Relaxed point defects in GeMgLi2Se4 (I-42m)

Each is one defect in a periodic cell, named by the atoms that it adds and removes. Nearby atoms may have rearranged, and its site needn't be the most stable one. Unless it was free, the lattice is the bulk crystal's, which may come from another functional.

Mg in place of one Se atom (Ge6Li12Mg7Se23, charge +2), relaxed in r2SCAN+rVV10:
48
Lattice="2.857 -8.5711 -5.7994 2.857 8.5711 -5.7994 8.5711 -2.857 5.7994" pbc="T T T"
Li 5.629 -2.861 -8.843
Li 8.415 0.029 -8.725
Li 5.249 3.358 -8.101
Se 4.239 -4.269 -7.183
Se 7.218 -1.648 -7.206
Se 4.181 1.434 -7.116
Mg 6.855 -4.783 -6.747
Ge 2.923 -2.753 -5.81
Ge 8.592 2.794 -5.756
Mg 3.208 -6.076 -5.717
Ge 8.727 -2.707 -5.658
Mg 5.757 -0.069 -5.75
Ge 2.835 2.725 -5.645
Mg 5.755 5.667 -5.591
Ge 3.083 8.441 -5.605
Se 12.883 -4.232 -4.385
Se 7.326 -4.06 -4.342
Se 4.208 -1.547 -4.294
Se 10.091 -1.384 -4.323
Se 7.359 1.361 -4.349
Se 4.214 4.034 -4.167
Li 8.552 -5.709 -2.944
Li 11.464 -2.89 -2.872
Li 5.786 2.52 -2.942
Li 11.442 2.684 -2.865
Li 8.554 5.631 -2.92
Li 5.705 -2.905 -2.83
Li 2.793 -0.143 -2.777
Li 8.618 -0.097 -2.768
Se 6.954 -7.024 -1.552
Se 10.152 -10.202 -1.459
Se 10.084 -4.412 -1.427
Se 6.988 -1.36 -1.367
Se 4.261 1.273 -1.358
Se 6.915 4.358 -1.399
Se 4.404 -4.365 -1.3
Se 1.35 -1.573 -1.349
Se 10.161 1.212 -1.332
Mg 8.49 -8.605 -0.28
Mg 8.519 -2.894 0.046
Mg 8.571 2.809 -0.045
Ge 5.686 0.009 0.056
Se 10.205 -7.236 1.267
Se 7.034 1.365 1.429
Se 7.1 -4.506 1.491
Se 10.068 -1.469 1.543
Se 4.356 -1.273 1.552
Li 8.5 -0.039 2.767

Mg in place of one Se atom (Ge6Li12Mg7Se23, charge -2), loosely relaxed in r2SCAN+rVV10:
48
Lattice="2.857 -8.5711 -5.7994 2.857 8.5711 -5.7994 8.5711 -2.857 5.7994" pbc="T T T"
Mg 6.719 0.55 -9.393
Li 5.8 -2.669 -8.697
Se 4.853 1.517 -8.041
Se 7.479 -1.177 -7.495
Se 4.122 -4.091 -7.425
Mg 5.142 -6.2 -6.273
Mg 5.82 0.205 -6.108
Ge 8.345 -2.966 -5.736
Ge 2.909 2.565 -5.737
Mg 5.473 5.718 -5.644
Ge 8.63 2.956 -5.468
Mg 11.606 -0.166 -5.348
Se 13.1 -4.187 -4.625
Se 4.436 -1.489 -4.617
Se 9.838 -1.631 -4.267
Se 7.173 1.517 -4.306
Se 4.088 4.2 -4.225
Se 5.656 -5.994 -3.85
Li 5.696 -3.194 -3.09
Li 2.867 -0.194 -3.106
Li 11.642 -2.876 -3.049
Li 8.203 -5.679 -2.92
Li 8.561 -0.03 -2.853
Li 11.39 2.628 -2.895
Li 5.708 2.972 -2.868
Li 8.36 5.899 -2.917
Li 3.497 -5.244 -2.833
Li 6.467 -8.166 -2.533
Se 4.298 1.27 -1.657
Se 1.346 -1.499 -1.633
Se 9.936 -9.978 -1.455
Se 10.098 -4.177 -1.433
Se 6.999 -1.368 -1.394
Se 10.055 1.217 -1.373
Se 7.05 4.455 -1.427
Se 4.543 -4.105 -0.99
Se 7.449 -6.84 -0.795
Ge 0.163 0.118 -0.3
Mg 8.601 2.868 -0.152
Ge 11.455 -5.618 -0.105
Ge 5.584 0.041 -0.104
Mg 8.538 -2.776 0.207
Se 6.819 1.528 1.299
Se 4.143 -1.11 1.394
Se 10.416 -7.007 1.501
Se 7.063 -4.265 1.762
Se 9.896 -1.332 1.778
Li 8.274 0.169 2.818

Ge in place of one Se atom (Ge7Li12Mg6Se23, charge -2), relaxed in r2SCAN+rVV10:
48
Lattice="2.857 -8.5711 -5.7994 2.857 8.5711 -5.7994 8.5711 -2.857 5.7994" pbc="T T T"
Li 5.67 -2.852 -8.797
Se 4.77 1.55 -8.307
Se 7.221 -0.973 -8.07
Se 4.248 -4.202 -7.163
Mg 5.751 0.218 -6.334
Ge 8.221 -2.864 -5.94
Ge 2.961 -2.697 -5.861
Ge 2.914 2.507 -5.906
Mg 5.609 -5.834 -5.575
Ge 8.639 2.944 -5.634
Mg 5.563 5.655 -5.564
Mg 11.488 -0.106 -5.368
Se 4.397 -1.273 -4.611
Se 12.665 -4.561 -4.513
Se 7.147 1.49 -4.526
Se 9.746 -1.666 -4.34
Se 4.06 4.068 -4.327
Se 7.099 -4.359 -4.195
Ge 3.877 -7.663 -3.898
Li 11.5 -2.898 -3.149
Li 3.401 -5.193 -2.998
Li 5.731 -2.734 -2.956
Li 8.525 -0.005 -3.01
Li 2.798 -0.083 -2.93
Li 5.602 2.772 -2.926
Li 6.297 -8.185 -2.798
Li 8.675 -5.629 -2.835
Li 11.433 2.781 -2.802
Li 8.462 5.719 -2.709
Se 10.08 1.178 -1.533
Se 6.902 4.263 -1.47
Se 10.193 -4.183 -1.44
Se 7.05 -1.288 -1.411
Se 1.306 -1.422 -1.34
Se 4.246 1.269 -1.337
Se 10.013 -10.118 -1.216
Se 4.531 -4.144 -1.185
Se 7.352 -6.895 -1.067
Mg 8.41 2.607 -0.27
Ge 5.663 -0.048 0.036
Mg 8.549 -2.815 0.091
Ge 11.252 5.465 0.127
Se 10.318 -6.859 1.481
Se 4.341 -1.315 1.505
Se 6.993 1.283 1.46
Se 7.074 -4.308 1.629
Se 9.946 -1.376 1.597
Li 8.485 -0.039 3.037

Ge in place of one Se atom (Ge7Li12Mg6Se23, charge -1, atomic moments summing to 0.6 μB), relaxed in r2SCAN+rVV10:
48
Lattice="2.857 -8.5711 -5.7994 2.857 8.5711 -5.7994 8.5711 -2.857 5.7994" pbc="T T T"
Ge 6.688 0.881 -9.536
Li 5.631 -2.926 -8.816
Se 4.64 1.485 -7.949
Se 7.194 -1.156 -7.849
Se 4.265 -4.235 -7.114
Mg 5.795 0.108 -6.143
Ge 8.364 -2.88 -5.982
Ge 2.947 -2.744 -5.834
Mg 5.623 5.7 -5.662
Ge 14.13 -3.077 -5.625
Mg 5.572 -5.843 -5.464
Mg 11.499 -0.043 -5.526
Se 12.665 -4.566 -4.522
Se 4.33 -1.328 -4.516
Se 7.194 1.519 -4.471
Se 9.811 -1.636 -4.422
Se 4.103 4.077 -4.45
Se 7.173 -4.253 -4.282
Li 11.494 -2.935 -3.124
Li 5.747 -2.739 -2.967
Li 8.525 -0.048 -3.044
Li 8.673 -5.613 -2.888
Li 3.209 -5.258 -2.86
Li 2.801 -0.008 -2.921
Li 5.555 2.743 -2.945
Li 11.459 2.871 -2.84
Li 6.234 -8.354 -2.676
Li 8.524 5.748 -2.741
Se 10.048 1.262 -1.626
Se 6.924 4.27 -1.558
Se 10.195 -4.245 -1.442
Se 7.022 -1.257 -1.428
Se 1.314 -1.355 -1.343
Se 4.223 1.321 -1.285
Se 10.085 -10.113 -1.249
Se 7.313 -6.865 -1.158
Se 4.552 -4.159 -1.243
Mg 8.375 2.626 -0.255
Ge 11.434 -0.156 -0.226
Mg 8.543 -2.82 0.004
Ge 5.649 -0.024 0.042
Ge 5.789 -5.615 0.143
Se 10.033 -1.339 1.418
Se 10.26 -6.906 1.486
Se 4.332 -1.317 1.501
Se 7.005 1.276 1.467
Se 7.088 -4.276 1.581
Li 8.571 -0.041 2.989

Ge in place of one Li atom (Ge7Li11Mg6Se24, charge +3), loosely relaxed in r2SCAN+rVV10:
48
Lattice="2.857 -8.5711 -5.7994 2.857 8.5711 -5.7994 8.5711 -2.857 5.7994" pbc="T T T"
Li 5.74 -2.922 -8.703
Ge 5.71 2.864 -8.689
Li 8.601 -0.058 -8.58
Se 4.237 1.538 -7.351
Se 4.237 -4.269 -7.189
Se 7.26 -1.617 -7.236
Ge 8.61 -2.9 -5.774
Ge 14.085 -2.862 -5.818
Ge 3.02 -2.833 -5.825
Mg 5.837 -0.089 -5.806
Mg 11.317 -0.06 -5.755
Ge 8.599 2.761 -5.755
Mg 5.854 -5.643 -5.738
Se 7.19 1.541 -4.367
Se 4.231 4.197 -4.435
Se 4.133 -7.191 -4.251
Se 7.337 -4.207 -4.267
Se 12.938 -4.244 -4.34
Se 4.21 -1.476 -4.348
Se 9.86 -1.531 -4.3
Li 11.361 -2.951 -2.973
Li 5.744 -2.845 -3.022
Li 8.671 -5.797 -2.92
Li 8.482 -0.033 -2.877
Li 2.893 0.114 -2.909
Li 5.692 2.881 -2.851
Li 8.515 5.74 -2.906
Se 4.32 -4.384 -1.53
Se 6.948 -1.374 -1.456
Se 10.078 1.36 -1.528
Se 10.039 -10.01 -1.418
Se 7.068 -7.036 -1.428
Se 10.129 -4.481 -1.379
Se 1.293 -1.135 -1.427
Se 4.381 1.356 -1.384
Se 7.072 4.375 -1.422
Mg 8.554 -2.845 -0.098
Mg 2.747 -2.713 -0.014
Ge 5.702 -0.012 0.013
Ge 11.385 0.141 -0.037
Mg 8.52 2.807 -0.005
Se 10.182 -1.357 1.28
Se 6.994 -4.342 1.364
Se 4.321 -1.315 1.423
Se 7.094 1.232 1.451
Se 10.132 -7.059 1.556
Li 8.664 -0.085 2.855
Li 8.517 -5.565 2.977

Mg in place of one Li atom (Ge16Li31Mg17Se64, charge +1), relaxed in r2SCAN+rVV10:
128
Lattice="11.4281 11.4281 0 -11.4281 11.4281 0 0 11.4281 11.5987" pbc="T T T"
Mg -2.858 8.58 0.007
Ge -5.707 11.421 0.001
Ge 0.002 11.424 -0.001
Mg -2.852 14.284 0.008
Mg 2.848 14.282 0.005
Ge 5.703 17.142 -0.001
Mg 2.854 19.985 0.005
Se -1.389 4.396 1.409
Se -4.389 7.044 1.429
Se 1.323 7.04 1.446
Se -7.052 10.095 1.429
Se -1.332 10.098 1.436
Se 4.376 10.099 1.439
Se -10.05 12.746 1.405
Se -4.387 12.753 1.438
Se 1.321 12.757 1.437
Se 7.025 12.759 1.436
Se -7.035 15.812 1.441
Se -1.333 15.814 1.438
Se 4.374 15.816 1.436
Se -4.387 18.473 1.439
Se 1.319 18.472 1.434
Se -1.336 21.53 1.442
Li 2.889 5.74 2.878
Li -5.716 8.575 2.896
Li -0.002 8.589 2.901
Li 5.712 8.576 2.9
Li -2.853 11.433 2.899
Li 2.853 11.438 2.898
Li 8.531 11.41 2.873
Li -5.701 14.289 2.899
Li -0.002 14.29 2.899
Li 5.697 14.289 2.895
Mg 11.423 14.285 2.899
Li -2.859 17.142 2.899
Li 2.848 17.147 2.898
Li 8.545 17.178 2.922
Li -0.004 19.991 2.899
Li 2.873 22.826 2.918
Se -1.526 7.252 4.359
Se -4.187 9.904 4.356
Se 1.532 9.904 4.362
Se -7.245 12.956 4.351
Se -1.526 12.957 4.361
Se 4.189 12.955 4.363
Se -4.185 15.614 4.363
Se 1.53 15.613 4.36
Se 7.244 15.611 4.354
Se -9.892 15.668 4.388
Se -7.236 18.666 4.37
Se -1.528 18.666 4.362
Se 4.19 18.665 4.357
Se -4.188 21.331 4.369
Se 1.527 21.316 4.359
Se -1.539 24.326 4.393
Ge 2.857 8.575 5.799
Mg -0.004 11.433 5.793
Mg 5.698 11.424 5.795
Ge -2.859 14.279 5.799
Ge 2.855 14.285 5.798
Ge 8.553 14.315 5.818
Mg -5.702 17.142 5.795
Mg -0.001 17.134 5.793
Mg 5.701 17.149 5.804
Mg 11.396 17.208 5.837
Ge -2.862 19.988 5.798
Ge 2.863 19.986 5.802
Ge 8.559 20.005 5.801
Mg 0.026 22.785 5.837
Mg 5.72 22.847 5.802
Ge 2.869 25.675 5.815
Se -1.534 9.905 7.23
Se -4.203 12.958 7.234
Se 1.521 12.954 7.23
Se -7.266 15.616 7.223
Se -1.533 15.616 7.231
Se 4.188 15.611 7.236
Se -4.194 18.667 7.241
Se 1.52 18.664 7.23
Se 7.236 18.665 7.233
Se -7.248 21.331 7.241
Se 4.177 21.333 7.231
Se -4.178 24.38 7.227
Se 1.503 24.383 7.236
Se -1.52 27.043 7.238
Se -9.897 18.678 7.251
Se -1.545 21.319 7.25
Li -0.006 8.586 8.7
Li -2.866 11.434 8.687
Li 2.853 11.44 8.688
Li -0.001 14.291 8.676
Li 5.72 14.292 8.697
Li -2.856 17.143 8.687
Li 2.86 17.147 8.69
Li 8.568 17.152 8.706
Li -5.717 20.005 8.698
Li -0.001 19.994 8.7
Li 5.709 20.004 8.696
Li -2.854 22.861 8.71
Li 2.853 22.856 8.705
Li -0.005 25.718 8.72
Li 5.7 25.718 8.694
Li 2.85 28.574 8.71
Se -4.392 15.824 10.145
Se -7.032 24.174 10.148
Se -1.331 12.774 10.157
Se 1.336 15.795 10.162
Se -7.045 18.476 10.157
Se -1.327 18.454 10.173
Se 4.382 18.47 10.164
Se -10.095 21.543 10.17
Se -4.378 21.522 10.159
Se 1.33 21.517 10.161
Se 7.049 21.528 10.161
Se -1.331 24.186 10.166
Se 4.38 24.188 10.164
Se -4.377 27.237 10.168
Se 1.333 27.239 10.165
Se -1.327 29.908 10.159
Ge 5.722 17.148 11.596
Ge 0.036 17.152 11.582
Mg 2.864 20.007 11.595
Mg 8.559 19.989 11.591
Ge 5.703 22.846 11.593
Ge 11.388 22.838 11.578
Mg -8.502 25.739 11.564
Mg 8.501 25.685 11.56
Ge -0.005 28.567 11.597

One interstitial Li atom (Ge16Li33Mg16Se64, charge +1), relaxed in r2SCAN+rVV10:
129
Lattice="11.4281 11.4281 0 -11.4281 11.4281 0 0 11.4281 11.5987" pbc="T T T"
Mg -2.861 2.871 0
Ge -0.008 5.711 0
Ge 5.608 5.711 0.001
Mg -2.862 8.554 0.003
Mg 2.826 8.578 0.013
Ge -5.736 11.401 0.001
Ge 0.008 11.406 0.006
Ge 5.695 11.446 0.002
Mg -2.865 14.089 0.013
Mg 2.877 14.276 0.015
Li -2.864 17.14 0.005
Ge 0.092 17.136 -0.001
Ge 5.713 17.139 0
Se -1.338 4.386 1.438
Se -4.394 7.041 1.439
Se 1.317 7.044 1.439
Se -7.066 10.087 1.445
Se -1.337 10.091 1.433
Se 4.38 10.089 1.428
Se -10.101 12.763 1.444
Se 1.314 12.771 1.432
Se 7.034 12.765 1.429
Se -1.349 15.798 1.399
Se 4.378 15.813 1.44
Se -4.387 18.493 1.391
Se -4.427 12.718 1.481
Se -7.079 15.812 1.463
Se 1.34 18.474 1.458
Se -1.314 21.561 1.468
Li -0.01 2.866 2.899
Li -2.863 5.718 2.898
Li 2.825 5.735 2.923
Li -0.007 8.572 2.907
Li 5.708 8.592 2.924
Li -2.853 11.408 2.917
Li 2.851 11.434 2.897
Li 8.556 11.455 2.911
Li -5.727 14.286 2.92
Li -0.005 14.279 2.926
Li 5.712 14.293 2.904
Li 2.874 17.134 2.92
Li -0.001 20.013 2.915
Li 5.713 19.998 2.9
Li 2.851 22.862 2.906
Li -2.867 17.158 2.985
Se -1.534 7.237 4.366
Se -4.192 9.895 4.367
Se 1.524 9.903 4.363
Se -1.535 12.949 4.364
Se -7.244 12.952 4.366
Se 4.188 12.953 4.363
Se -9.907 15.609 4.362
Se -4.203 15.616 4.367
Se 1.526 15.619 4.369
Se 7.245 15.617 4.365
Se -7.242 18.666 4.369
Se -1.512 18.673 4.371
Se 4.188 18.674 4.362
Se -4.181 21.337 4.365
Se 1.527 21.333 4.365
Se -1.525 24.385 4.365
Mg 0.001 5.715 5.788
Ge 2.853 8.576 5.8
Mg -0.004 11.427 5.801
Mg 5.707 11.427 5.801
Ge -2.861 14.283 5.799
Ge 2.853 14.274 5.8
Ge 8.566 14.279 5.797
Mg -5.725 17.145 5.814
Mg 0.003 17.139 5.813
Mg 5.701 17.137 5.788
Ge -2.861 20.001 5.803
Ge 2.852 19.996 5.799
Ge 8.566 19.996 5.8
Mg -0.005 22.855 5.801
Mg 5.71 22.855 5.801
Ge 2.852 25.711 5.8
Se -1.545 9.906 7.236
Se -4.199 12.963 7.231
Se 1.517 12.954 7.237
Se -7.247 15.609 7.237
Se -1.542 15.619 7.233
Se 4.178 15.617 7.232
Se -9.908 18.665 7.229
Se -4.189 18.669 7.234
Se 1.515 18.677 7.238
Se 7.217 18.669 7.231
Se -7.25 21.331 7.237
Se -1.534 21.328 7.236
Se 4.175 21.332 7.234
Se -4.188 24.378 7.235
Se 1.52 24.382 7.235
Se -1.521 27.039 7.229
Li 8.561 17.139 8.612
Li -0.006 8.587 8.673
Li 2.852 11.433 8.702
Li -2.852 11.46 8.682
Li -5.714 14.296 8.699
Li -0.007 14.296 8.692
Li 5.708 14.275 8.676
Li -2.861 17.149 8.701
Li 2.828 17.134 8.677
Li -8.552 17.16 8.678
Li -5.717 20.002 8.694
Li -0.011 20.001 8.7
Li 5.703 20.01 8.68
Li -2.872 22.841 8.689
Li 2.852 22.862 8.693
Li -0.005 25.709 8.684
Se 4.359 18.475 10.138
Se 7.015 21.565 10.121
Se -1.308 24.154 10.133
Se 1.352 27.234 10.139
Se -1.329 12.767 10.166
Se -4.384 15.814 10.161
Se 1.328 15.812 10.16
Se -7.042 18.471 10.158
Se -1.331 18.471 10.162
Se -10.106 21.513 10.167
Se -4.387 21.518 10.172
Se 1.336 21.522 10.155
Se -7.04 24.196 10.172
Se 4.374 24.195 10.153
Se -4.378 27.219 10.211
Se -1.342 29.913 10.201
Ge 0.009 11.446 11.594
Mg 2.827 14.276 11.589
Mg -8.553 20.002 11.584
Mg 8.566 20.189 11.59

Li in place of one Mg atom (Ge16Li33Mg15Se64, charge -1), relaxed in r2SCAN+rVV10:
128
Lattice="11.4281 11.4281 0 -11.4281 11.4281 0 0 11.4281 11.5987" pbc="T T T"
Mg -8.575 14.279 0.012
Mg 8.574 14.284 0.025
Mg -2.853 20.002 0.012
Mg 2.854 20 0.027
Ge -0.001 22.854 0.007
Se -1.32 4.386 1.444
Se 1.334 7.049 1.429
Se -4.38 7.053 1.421
Se -7.05 10.113 1.445
Se -1.337 10.093 1.422
Se 4.377 10.093 1.429
Se 7.041 12.747 1.445
Se -10.105 12.759 1.443
Se -4.384 12.765 1.429
Se 1.332 12.765 1.424
Se -7.046 15.815 1.439
Se -1.341 15.808 1.429
Se 4.375 15.808 1.423
Se -4.391 18.471 1.439
Se 1.309 18.474 1.445
Se -1.335 21.529 1.443
Li -2.861 5.719 2.9
Li 2.854 5.721 2.902
Li -5.716 8.573 2.899
Li 0.002 8.577 2.892
Li 5.714 8.579 2.903
Li -2.856 11.434 2.89
Li 2.857 11.435 2.892
Li -5.713 14.288 2.901
Li 0 14.291 2.892
Li 5.719 14.298 2.901
Li -2.856 17.147 2.901
Li 2.861 17.152 2.899
Li 0.005 20.017 2.943
Li -2.849 22.87 2.943
Li 2.842 22.854 2.943
Li -0.01 25.706 2.945
Se -1.516 7.24 4.364
Se -4.182 9.906 4.362
Se 1.529 9.906 4.362
Se -7.226 12.972 4.365
Se -1.519 12.952 4.362
Se 4.193 12.951 4.363
Se -9.881 15.627 4.366
Se -4.179 15.611 4.358
Se 1.526 15.617 4.363
Se 7.225 15.639 4.363
Se 4.217 18.645 4.362
Se -7.241 18.674 4.36
Se -1.541 18.657 4.367
Se -4.196 21.314 4.369
Se 1.529 21.328 4.38
Se -1.523 24.38 4.379
Ge -2.856 8.569 5.795
Mg 0 11.427 5.799
Ge -2.857 14.283 5.799
Ge 2.856 14.283 5.795
Ge 8.582 14.271 5.762
Mg -5.715 17.14 5.794
Mg 5.716 17.14 5.803
Mg 0 17.169 5.798
Ge -8.571 19.997 5.801
Ge -2.849 20.004 5.833
Ge 2.849 20.005 5.761
Mg -5.687 22.857 5.801
Li -0.001 22.857 5.797
Mg 5.687 22.855 5.795
Ge 2.847 25.699 5.831
Mg 0.001 28.542 5.799
Se -1.529 9.904 7.233
Se -4.192 12.951 7.23
Se 1.521 12.954 7.233
Se -7.223 15.637 7.231
Se -1.528 15.616 7.232
Se 4.178 15.61 7.235
Se -4.215 18.646 7.233
Se -9.909 18.67 7.233
Se 1.542 18.659 7.227
Se 7.244 18.674 7.236
Se -7.246 21.335 7.233
Se -1.531 21.327 7.215
Se 4.195 21.312 7.226
Se -4.2 24.402 7.23
Se 1.527 24.381 7.216
Se -1.547 27.052 7.228
Li -0.003 20.019 8.65
Li -0.001 8.577 8.702
Li -2.857 11.434 8.701
Li 2.857 11.434 8.703
Li -5.714 14.3 8.694
Li 0 14.292 8.702
Li 5.713 14.289 8.692
Li -8.564 17.145 8.695
Li 2.856 17.148 8.691
Li 8.576 17.147 8.691
Li -2.859 17.154 8.695
Li -5.713 20 8.696
Li 5.715 20.008 8.691
Li -2.843 22.853 8.651
Li 2.853 22.873 8.651
Li 0.012 25.705 8.65
Se -1.309 18.477 10.149
Se -4.377 21.539 10.15
Se -1.333 12.765 10.171
Se -4.369 15.807 10.175
Se 1.344 15.808 10.166
Se -7.048 18.481 10.175
Se 4.391 18.472 10.155
Se -10.089 21.521 10.172
Se 1.338 21.529 10.151
Se 7.053 21.52 10.166
Se -7.044 24.195 10.165
Se -1.322 24.187 10.151
Se 4.39 24.178 10.151
Se -4.38 27.242 10.155
Se 1.324 27.239 10.152
Se -1.333 29.905 10.165
Ge -5.713 17.141 11.597
Ge 0.002 17.141 11.596
Ge 5.715 17.138 11.596
Mg -2.854 20 11.571
Mg 2.855 20.003 11.584
Ge -5.714 22.852 11.597
Ge 0.002 22.854 11.588
Ge 5.715 22.855 11.597
Mg -2.852 25.706 11.584
Mg 2.857 25.712 11.575
Ge 0 28.567 11.597
